Relaxed structures from a DFT study of these cases:
- tetrakis(dimethylamido)hafnium adsorbed on a full inhibitor layer of C6H6 (bound by C6H6 → C6H6*; 2.5 per nm²) on bare Ru(0001)
- the reaction Hf(NMe2)4 → Hf(NMe2)3* + NMe2* (Hf(NMe2)4 = tetrakis(dimethylamido)hafnium) at a full inhibitor layer of C6H6 (bound by C6H6 → C6H6*; 2.5 per nm²) on bare Ru(0001)
- the reaction Hf(NMe2)4 → C8H23HfN4* + H* (by C-H scission; Hf(NMe2)4 = tetrakis(dimethylamido)hafnium) at a full inhibitor layer of C6H6 (bound by C6H6 → C6H6*; 2.5 per nm²) on bare Ru(0001)
- tetrakis(dimethylamido)hafnium adsorbed on a full inhibitor layer of C6H6 (bound by C6H6 → C6H6*; 2.5 per nm²), less one molecule per cell, on bare Ru(0001)
- the reaction Hf(NMe2)4 → Hf(NMe2)3* + NMe2* (Hf(NMe2)4 = tetrakis(dimethylamido)hafnium) at a full inhibitor layer of C6H6 (bound by C6H6 → C6H6*; 2.5 per nm²), less one molecule per cell, on bare Ru(0001)
- the reaction Hf(NMe2)4 → C8H23HfN4* + H* (by C-H scission; Hf(NMe2)4 = tetrakis(dimethylamido)hafnium) at a full inhibitor layer of C6H6 (bound by C6H6 → C6H6*; 2.5 per nm²), less one molecule per cell, on bare Ru(0001)

They can include metastable forms and reference structures, such as a clean host or a free molecule. Learned potentials proposed many of the starting structures, and made any amorphous part.

A slab (C26H42HfN4Ru100), relaxed in r2SCAN+rVV10 with the first 50 atoms held:
173
Lattice="13.485 0 0 -6.7425 11.6784 0 0 0 27.5" pbc="T T F"
Ru 0 1.557 6
Ru 2.697 1.557 6
Ru 5.394 1.557 6
Ru 8.091 1.557 6
Ru 10.788 1.557 6
Ru -1.349 3.893 6
Ru 1.348 3.893 6
Ru 4.045 3.893 6
Ru 6.742 3.893 6
Ru 9.439 3.893 6
Ru -2.697 6.229 6
Ru 0 6.229 6
Ru 2.697 6.229 6
Ru 5.394 6.229 6
Ru 8.091 6.229 6
Ru -4.046 8.564 6
Ru -1.349 8.564 6
Ru 1.348 8.564 6
Ru 4.045 8.564 6
Ru 6.742 8.564 6
Ru -5.394 10.9 6
Ru -2.697 10.9 6
Ru 0 10.9 6
Ru 2.697 10.9 6
Ru 5.394 10.9 6
Ru 1.348 0.779 8.126
Ru 4.045 0.779 8.126
Ru 6.742 0.779 8.126
Ru 9.439 0.779 8.126
Ru 12.136 0.779 8.126
Ru 0 3.114 8.126
Ru 2.697 3.114 8.126
Ru 5.394 3.114 8.126
Ru 8.091 3.114 8.126
Ru 10.788 3.114 8.126
Ru -1.349 5.45 8.126
Ru 1.348 5.45 8.126
Ru 4.045 5.45 8.126
Ru 6.742 5.45 8.126
Ru 9.439 5.45 8.126
Ru -2.697 7.786 8.126
Ru 0 7.786 8.126
Ru 2.697 7.786 8.126
Ru 5.394 7.786 8.126
Ru 8.091 7.786 8.126
Ru -4.046 10.121 8.126
Ru -1.349 10.121 8.126
Ru 1.348 10.121 8.126
Ru 4.045 10.121 8.126
Ru 6.742 10.121 8.126
Ru 2.693 1.547 10.248
Ru 5.397 1.555 10.25
Ru 10.78 1.561 10.229
Ru 1.347 3.89 10.239
Ru 6.752 3.887 10.245
Ru 2.703 6.236 10.243
Ru 5.393 6.219 10.245
Ru 8.084 6.238 10.232
Ru -4.042 8.571 10.238
Ru -1.35 8.56 10.238
Ru 1.352 8.557 10.243
Ru 4.044 8.567 10.228
Ru 6.756 8.57 10.236
Ru -2.686 10.893 10.241
Ru 2.68 10.915 10.24
Ru 5.401 10.9 10.237
Ru 0.01 1.561 10.256
Ru 8.094 1.563 10.27
Ru -1.348 3.899 10.253
Ru 4.035 3.888 10.26
Ru 9.43 3.87 10.254
Ru -2.685 6.226 10.266
Ru 0.005 6.23 10.25
Ru -5.395 10.897 10.268
Ru 0.001 10.904 10.264
Ru 1.33 0.77 12.295
Ru 4.081 0.774 12.282
Ru 6.771 0.788 12.345
Ru 9.404 0.829 12.337
Ru 12.116 0.788 12.269
Ru 5.383 3.068 12.278
Ru 10.755 3.067 12.295
Ru -1.355 5.421 12.291
Ru 4.063 5.439 12.27
Ru 6.787 5.398 12.3
Ru 9.462 5.433 12.252
Ru 5.426 7.729 12.325
Ru 0.018 7.8 12.281
Ru 2.743 7.808 12.338
Ru 8.106 7.79 12.267
Ru 6.691 10.125 12.344
Ru 1.357 10.162 12.289
Ru 4.014 10.181 12.302
Ru -0.055 3.116 12.365
Ru 2.704 3.078 12.36
Ru 1.382 5.476 12.368
Ru -2.681 7.717 12.379
Ru -4.075 10.136 12.4
Ru -1.299 10.14 12.378
Ru 8.044 3.141 12.492
N 7.385 4.487 14.096
H 9.345 5.318 14.341
C 1.542 2.517 14.449
C -0.135 4.342 14.413
C 2.277 4.885 14.449
C 4.775 7.496 14.433
C -2.008 7.941 14.438
C -3.43 8.064 14.444
C 3.439 8.088 14.401
C 5.961 8.285 14.442
C -1.198 9.146 14.406
C 3.419 9.539 14.381
C 5.93 9.742 14.412
C 4.598 10.335 14.417
C 0.165 2.941 14.493
C 2.602 3.472 14.487
H 5.461 3.703 14.489
C 0.924 5.332 14.482
C -4.076 9.368 14.47
C -1.821 10.43 14.471
C -3.271 10.543 14.469
H -1.135 4.657 14.707
H -0.172 9.061 14.748
H 2.505 10.033 14.68
H 1.756 1.497 14.766
H 10.775 2.504 14.788
H 3.044 5.566 14.798
H 4.869 6.471 14.772
H 6.879 7.806 14.774
H 4.503 11.361 14.76
H -0.565 2.251 14.894
H 3.536 3.191 14.945
C 8.395 5.16 14.894
H 0.692 6.309 14.894
H -1.568 7.044 14.864
H -3.992 7.246 14.862
H -5.059 9.421 14.918
H -1.253 11.241 14.9
H -3.697 11.451 14.881
H 4.852 1.66 14.957
C 6.306 4.161 15.017
H 2.676 7.611 15.018
H 6.683 10.27 14.998
Hf 8.036 1.145 15.229
H 8.019 6.128 15.249
H 5.935 5.069 15.516
C 10.574 2.827 15.819
H 6.648 3.476 15.803
H 8.661 4.544 15.754
H 10.738 3.915 15.874
C 4.972 1.566 16.042
N 9.229 2.482 16.209
H 4.251 0.817 16.402
N 6.323 1.178 16.384
H 1.626 9.194 16.384
H 0.178 10.228 16.35
N 1.995 11.29 16.4
H 11.324 2.365 16.482
H 4.694 2.52 16.516
C 1.187 10.137 16.748
H 10.608 0.419 16.937
H 3.781 10.332 17.003
C 3.215 11.259 17.179
C 8.996 2.91 17.576
H 9.265 3.97 17.706
C 6.336 0.866 17.807
H 1.103 10.04 17.841
H 7.95 2.799 17.854
H 5.665 0.023 18.03
H 7.335 0.614 18.155
H 9.608 2.34 18.291
H 2.989 11.297 18.257
H 5.974 1.723 18.396

A slab (C26H42HfN4Ru100), relaxed in r2SCAN+rVV10 with the first 50 atoms held:
173
Lattice="13.485 0 0 -6.7425 11.6784 0 0 0 27.5" pbc="T T F"
Ru 0 1.557 6
Ru 2.697 1.557 6
Ru 5.394 1.557 6
Ru 8.091 1.557 6
Ru 10.788 1.557 6
Ru -1.349 3.893 6
Ru 1.348 3.893 6
Ru 4.045 3.893 6
Ru 6.742 3.893 6
Ru 9.439 3.893 6
Ru -2.697 6.229 6
Ru 0 6.229 6
Ru 2.697 6.229 6
Ru 5.394 6.229 6
Ru 8.091 6.229 6
Ru -4.046 8.564 6
Ru -1.349 8.564 6
Ru 1.348 8.564 6
Ru 4.045 8.564 6
Ru 6.742 8.564 6
Ru -5.394 10.9 6
Ru -2.697 10.9 6
Ru 0 10.9 6
Ru 2.697 10.9 6
Ru 5.394 10.9 6
Ru 1.348 0.779 8.126
Ru 4.045 0.779 8.126
Ru 6.742 0.779 8.126
Ru 9.439 0.779 8.126
Ru 12.136 0.779 8.126
Ru 0 3.114 8.126
Ru 2.697 3.114 8.126
Ru 5.394 3.114 8.126
Ru 8.091 3.114 8.126
Ru 10.788 3.114 8.126
Ru -1.349 5.45 8.126
Ru 1.348 5.45 8.126
Ru 4.045 5.45 8.126
Ru 6.742 5.45 8.126
Ru 9.439 5.45 8.126
Ru -2.697 7.786 8.126
Ru 0 7.786 8.126
Ru 2.697 7.786 8.126
Ru 5.394 7.786 8.126
Ru 8.091 7.786 8.126
Ru -4.046 10.121 8.126
Ru -1.349 10.121 8.126
Ru 1.348 10.121 8.126
Ru 4.045 10.121 8.126
Ru 6.742 10.121 8.126
Ru 2.696 1.55 10.236
Ru 0.008 1.563 10.234
Ru 10.778 1.562 10.222
Ru -1.345 3.899 10.227
Ru 9.433 3.876 10.242
Ru 0.003 6.225 10.237
Ru 2.694 6.223 10.248
Ru 8.081 6.23 10.233
Ru -4.049 8.568 10.235
Ru -1.357 8.56 10.241
Ru 1.344 8.562 10.249
Ru 4.045 8.566 10.224
Ru -2.688 10.891 10.239
Ru 2.692 10.896 10.249
Ru 5.401 10.889 10.247
Ru 5.394 1.559 10.263
Ru 8.089 1.563 10.261
Ru 1.35 3.892 10.262
Ru 4.042 3.892 10.257
Ru 6.756 3.886 10.255
Ru -2.689 6.23 10.266
Ru 5.394 6.223 10.259
Ru 6.746 8.564 10.252
Ru -5.394 10.9 10.271
Ru 0.002 10.904 10.267
Ru 1.328 0.783 12.272
Ru 4.069 0.77 12.28
Ru 6.755 0.796 12.315
Ru 9.424 0.793 12.31
Ru 12.137 0.802 12.256
Ru 5.406 3.073 12.293
Ru 10.806 3.091 12.282
Ru -1.356 5.426 12.265
Ru 4.05 5.443 12.269
Ru 6.737 5.409 12.327
Ru 9.446 5.432 12.254
Ru -0.006 7.783 12.276
Ru 2.688 7.802 12.315
Ru 8.099 7.769 12.278
Ru 1.348 10.155 12.298
Ru 4.051 10.184 12.325
Ru 6.73 10.152 12.31
Ru -0.045 3.107 12.39
Ru 2.714 3.084 12.396
Ru 1.349 5.455 12.408
Ru -2.708 7.723 12.39
Ru 5.407 7.765 12.361
Ru -4.095 10.134 12.387
Ru -1.289 10.124 12.384
Ru 8.079 3.13 12.548
H 9.504 2.304 13.404
H 9.327 5.464 14.281
C 6.672 4.768 14.363
C 4.331 7.421 14.439
C 3.009 8.034 14.431
C -3.529 8.098 14.444
C 2.946 9.474 14.368
C 5.412 9.641 14.389
C -3.323 10.575 14.443
C 1.846 2.517 14.469
C 0.399 2.646 14.484
C 2.661 3.683 14.503
C -0.209 3.939 14.471
C 2.035 4.991 14.5
C 0.622 5.132 14.497
C -2.103 7.963 14.466
C 5.521 8.205 14.487
C -1.27 9.159 14.454
C -4.151 9.414 14.46
C 4.125 10.274 14.452
C -1.871 10.453 14.472
N 7.85 3.93 14.551
H 5.768 4.168 14.571
H 2.004 9.961 14.64
H 6.276 10.249 14.671
H 2.262 1.59 14.845
H -1.228 4.031 14.832
H 4.418 6.39 14.774
H -0.26 9.07 14.845
H 4.022 11.302 14.763
H -3.752 11.489 14.832
H -0.168 1.803 14.856
H 4.783 1.859 14.881
H 3.649 3.621 14.938
H 2.615 5.785 14.934
H 0.195 6.039 14.914
H -1.687 7.06 14.901
H -4.119 7.29 14.856
H 6.433 7.777 14.892
H -5.138 9.49 14.902
H -1.286 11.264 14.888
C 8.982 4.701 15.025
H 2.197 7.545 14.958
H 11.069 2.184 15.06
H 6.672 5.62 15.057
H 9.847 4.065 15.232
Hf 7.901 2.075 15.644
H 8.72 5.258 15.933
H 11.724 0.829 15.983
C 4.851 1.619 15.951
C 10.974 1.635 16.003
N 9.637 1.093 16.138
H 4.112 0.837 16.165
N 6.18 1.173 16.299
H 4.539 2.498 16.54
H 11.266 2.302 16.828
H 6.041 3.914 17.002
H 3.665 10.987 16.961
C 9.603 0.035 17.136
H 1.921 11.159 17.086
N 7.983 3.183 17.386
C 6.14 0.585 17.628
H -1.154 11.312 17.62
C 6.864 4.041 17.709
H 7.141 5.11 17.69
H 7.138 0.398 18.021
H 9.723 0.416 18.162
H 9.862 2.69 18.174
H 9.486 4.42 18.234
H 5.637 1.255 18.341
C 9.056 3.405 18.32
H 6.472 3.836 18.717
H 8.706 3.304 19.359

A slab (C26H42HfN4Ru100), relaxed in r2SCAN+rVV10 with the first 50 atoms held:
173
Lattice="13.485 0 0 -6.7425 11.6784 0 0 0 27.5" pbc="T T F"
Ru 0 1.557 6
Ru 2.697 1.557 6
Ru 5.394 1.557 6
Ru 8.091 1.557 6
Ru 10.788 1.557 6
Ru -1.349 3.893 6
Ru 1.348 3.893 6
Ru 4.045 3.893 6
Ru 6.742 3.893 6
Ru 9.439 3.893 6
Ru -2.697 6.229 6
Ru 0 6.229 6
Ru 2.697 6.229 6
Ru 5.394 6.229 6
Ru 8.091 6.229 6
Ru -4.046 8.564 6
Ru -1.349 8.564 6
Ru 1.348 8.564 6
Ru 4.045 8.564 6
Ru 6.742 8.564 6
Ru -5.394 10.9 6
Ru -2.697 10.9 6
Ru 0 10.9 6
Ru 2.697 10.9 6
Ru 5.394 10.9 6
Ru 1.348 0.779 8.126
Ru 4.045 0.779 8.126
Ru 6.742 0.779 8.126
Ru 9.439 0.779 8.126
Ru 12.136 0.779 8.126
Ru 0 3.114 8.126
Ru 2.697 3.114 8.126
Ru 5.394 3.114 8.126
Ru 8.091 3.114 8.126
Ru 10.788 3.114 8.126
Ru -1.349 5.45 8.126
Ru 1.348 5.45 8.126
Ru 4.045 5.45 8.126
Ru 6.742 5.45 8.126
Ru 9.439 5.45 8.126
Ru -2.697 7.786 8.126
Ru 0 7.786 8.126
Ru 2.697 7.786 8.126
Ru 5.394 7.786 8.126
Ru 8.091 7.786 8.126
Ru -4.046 10.121 8.126
Ru -1.349 10.121 8.126
Ru 1.348 10.121 8.126
Ru 4.045 10.121 8.126
Ru 6.742 10.121 8.126
Ru 2.699 1.548 10.237
Ru 0.004 1.561 10.235
Ru 10.785 1.559 10.219
Ru -1.344 3.896 10.235
Ru 6.754 3.893 10.243
Ru 9.436 3.879 10.243
Ru 0.004 6.225 10.239
Ru 2.694 6.226 10.247
Ru 8.084 6.237 10.225
Ru -4.047 8.561 10.235
Ru -1.357 8.558 10.237
Ru 4.044 8.568 10.226
Ru -2.696 10.894 10.236
Ru 5.382 1.561 10.261
Ru 8.092 1.56 10.264
Ru 1.35 3.892 10.265
Ru 4.041 3.889 10.263
Ru -2.687 6.228 10.267
Ru 5.392 6.222 10.253
Ru 1.345 8.562 10.253
Ru 6.747 8.563 10.252
Ru -5.397 10.899 10.272
Ru 0.005 10.902 10.267
Ru 2.696 10.896 10.255
Ru 5.396 10.888 10.254
Ru 1.328 0.781 12.274
Ru 4.069 0.764 12.283
Ru 6.749 0.794 12.326
Ru 9.448 0.829 12.321
Ru 12.123 0.803 12.261
Ru 5.434 3.113 12.319
Ru 10.782 3.088 12.27
Ru -1.357 5.423 12.269
Ru 6.731 5.411 12.319
Ru 9.454 5.428 12.258
Ru 4.044 5.451 12.267
Ru -0.008 7.782 12.276
Ru 2.689 7.8 12.32
Ru 8.094 7.761 12.277
Ru 1.346 10.133 12.306
Ru 6.73 10.149 12.307
Ru -0.04 3.106 12.392
Ru 2.71 3.076 12.395
Ru 8.139 3.123 12.41
Ru 1.35 5.452 12.414
Ru -2.703 7.718 12.395
Ru 5.413 7.757 12.362
Ru -4.101 10.133 12.386
Ru -1.307 10.119 12.359
Ru 4.058 10.178 12.353
H 8.082 0.116 13.426
C 6.514 4.369 14.18
H 8.974 5.475 14.247
H 5.707 3.568 14.266
C 4.345 7.369 14.434
C 3.024 7.982 14.443
C -1.274 9.262 14.432
C 2.959 9.417 14.418
C 5.419 9.592 14.406
C -3.421 10.542 14.445
C -1.965 10.511 14.42
C 1.881 2.477 14.464
C 0.433 2.608 14.479
C 2.696 3.641 14.505
N 7.79 3.72 14.469
C -0.174 3.901 14.478
C 2.071 4.949 14.504
C 0.658 5.093 14.507
C -2.026 8.015 14.459
C -3.457 8.051 14.456
C 5.535 8.155 14.492
C -4.165 9.325 14.456
C 4.132 10.222 14.496
H 2.016 9.888 14.698
H 6.287 10.199 14.678
H 2.302 1.55 14.835
H -0.131 1.76 14.842
H -1.192 3.994 14.84
H 4.433 6.334 14.754
H -0.263 9.247 14.831
H 4.031 11.241 14.836
H -1.42 11.376 14.777
H 11.058 2.134 14.883
H 3.688 3.571 14.935
H 2.652 5.741 14.94
H 0.235 5.997 14.934
H -1.549 7.142 14.894
H -3.979 7.21 14.891
H 2.208 7.478 14.948
H 6.447 7.719 14.888
H -5.159 9.336 14.889
H -3.895 11.42 14.868
C 8.762 4.667 14.989
H 6.228 5.098 14.956
H 9.708 4.177 15.235
Hf 7.968 1.942 15.681
H 4.851 2.166 15.841
H 11.819 0.876 15.865
C 11.077 1.689 15.885
H 8.377 5.183 15.879
N 6.375 0.777 16.249
N 9.772 1.189 16.248
H 4.279 0.59 16.38
C 5.069 1.34 16.523
H 11.456 2.432 16.607
H 0.75 10.743 16.763
H -0.996 10.556 16.906
H 5.899 3.753 16.99
C -0.168 11.263 17.05
H 3.572 11.069 17.231
C 9.87 0.374 17.449
N 7.896 3.157 17.352
H 4.98 1.707 17.557
H 6.946 5.036 17.599
C 6.73 3.955 17.668
H 8.895 0.216 17.909
H 9.886 2.977 18.003
H 9.235 4.621 18.092
H -0.114 11.489 18.128
H 10.505 0.861 18.202
C 8.986 3.551 18.212
H 6.374 3.773 18.693
H 8.733 3.41 19.275

A slab (C18H18Ru100), relaxed in r2SCAN+rVV10 with the first 50 atoms held:
136
Lattice="13.485 0 0 -6.7425 11.6784 0 0 0 22.5" pbc="T T F"
Ru 0 1.557 6
Ru 2.697 1.557 6
Ru 5.394 1.557 6
Ru 8.091 1.557 6
Ru 10.788 1.557 6
Ru -1.349 3.893 6
Ru 1.348 3.893 6
Ru 4.045 3.893 6
Ru 6.742 3.893 6
Ru 9.439 3.893 6
Ru -2.697 6.229 6
Ru 0 6.229 6
Ru 2.697 6.229 6
Ru 5.394 6.229 6
Ru 8.091 6.229 6
Ru -4.046 8.564 6
Ru -1.349 8.564 6
Ru 1.348 8.564 6
Ru 4.045 8.564 6
Ru 6.742 8.564 6
Ru -5.394 10.9 6
Ru -2.697 10.9 6
Ru 0 10.9 6
Ru 2.697 10.9 6
Ru 5.394 10.9 6
Ru 1.348 0.779 8.126
Ru 4.045 0.779 8.126
Ru 6.742 0.779 8.126
Ru 9.439 0.779 8.126
Ru 12.136 0.779 8.126
Ru 0 3.114 8.126
Ru 2.697 3.114 8.126
Ru 5.394 3.114 8.126
Ru 8.091 3.114 8.126
Ru 10.788 3.114 8.126
Ru -1.349 5.45 8.126
Ru 1.348 5.45 8.126
Ru 4.045 5.45 8.126
Ru 6.742 5.45 8.126
Ru 9.439 5.45 8.126
Ru -2.697 7.786 8.126
Ru 0 7.786 8.126
Ru 2.697 7.786 8.126
Ru 5.394 7.786 8.126
Ru 8.091 7.786 8.126
Ru -4.046 10.121 8.126
Ru -1.349 10.121 8.126
Ru 1.348 10.121 8.126
Ru 4.045 10.121 8.126
Ru 6.742 10.121 8.126
Ru 0.005 1.563 10.249
Ru 5.39 1.555 10.247
Ru 10.783 1.56 10.221
Ru -1.348 3.899 10.247
Ru 1.348 3.892 10.232
Ru 9.433 3.892 10.248
Ru 8.086 6.231 10.245
Ru -4.044 8.565 10.241
Ru -1.352 8.562 10.243
Ru 1.349 8.563 10.243
Ru 4.048 8.566 10.234
Ru -2.693 10.894 10.239
Ru 2.698 1.552 10.256
Ru 8.087 1.559 10.254
Ru 4.044 3.895 10.265
Ru 6.743 3.889 10.257
Ru -2.698 6.226 10.262
Ru 0.004 6.229 10.252
Ru 2.705 6.232 10.25
Ru 5.392 6.219 10.257
Ru 6.75 8.564 10.251
Ru -5.394 10.9 10.273
Ru 0.001 10.901 10.266
Ru 2.694 10.893 10.255
Ru 5.392 10.891 10.256
Ru 1.321 0.771 12.301
Ru 4.081 0.776 12.285
Ru 6.77 0.802 12.296
Ru 9.426 0.819 12.287
Ru 12.108 0.807 12.264
Ru 2.712 3.092 12.333
Ru 5.424 3.105 12.3
Ru 8.086 3.115 12.31
Ru 10.737 3.097 12.28
Ru -1.376 5.42 12.292
Ru 4.096 5.432 12.295
Ru 6.769 5.416 12.296
Ru 9.426 5.412 12.29
Ru 0 7.784 12.282
Ru 2.7 7.795 12.337
Ru 8.105 7.757 12.282
Ru 1.349 10.155 12.295
Ru 6.725 10.153 12.309
Ru -0.064 3.106 12.371
Ru 1.354 5.459 12.357
Ru -2.69 7.723 12.391
Ru 5.419 7.75 12.377
Ru -4.093 10.148 12.401
Ru -1.291 10.136 12.395
Ru 4.052 10.182 12.369
C 1.359 2.364 14.412
C -0.18 4.296 14.412
C 2.96 9.362 14.422
C 5.402 9.715 14.414
C 0.022 2.882 14.506
C 2.502 3.231 14.48
C 2.27 4.656 14.467
C 0.952 5.204 14.477
C 4.492 7.415 14.474
C 3.126 7.928 14.453
C -1.998 8.042 14.464
C -3.427 8.083 14.463
C 5.614 8.287 14.499
C -1.233 9.286 14.461
C -4.122 9.366 14.472
C 4.075 10.253 14.516
C -1.912 10.544 14.474
C -3.37 10.583 14.469
H 1.496 1.312 14.673
H -1.158 4.679 14.704
H 1.985 9.771 14.693
H 6.226 10.374 14.699
H 3.083 5.282 14.808
H 4.66 6.405 14.832
H -0.77 2.242 14.875
H 3.425 2.861 14.911
H 0.783 6.18 14.921
H -3.96 7.223 14.857
H -1.517 7.164 14.885
H 6.56 7.921 14.882
H -0.23 9.25 14.875
H -5.116 9.387 14.905
H 3.923 11.263 14.878
H -1.391 11.404 14.882
H -3.833 11.466 14.896
H 2.371 7.361 14.988
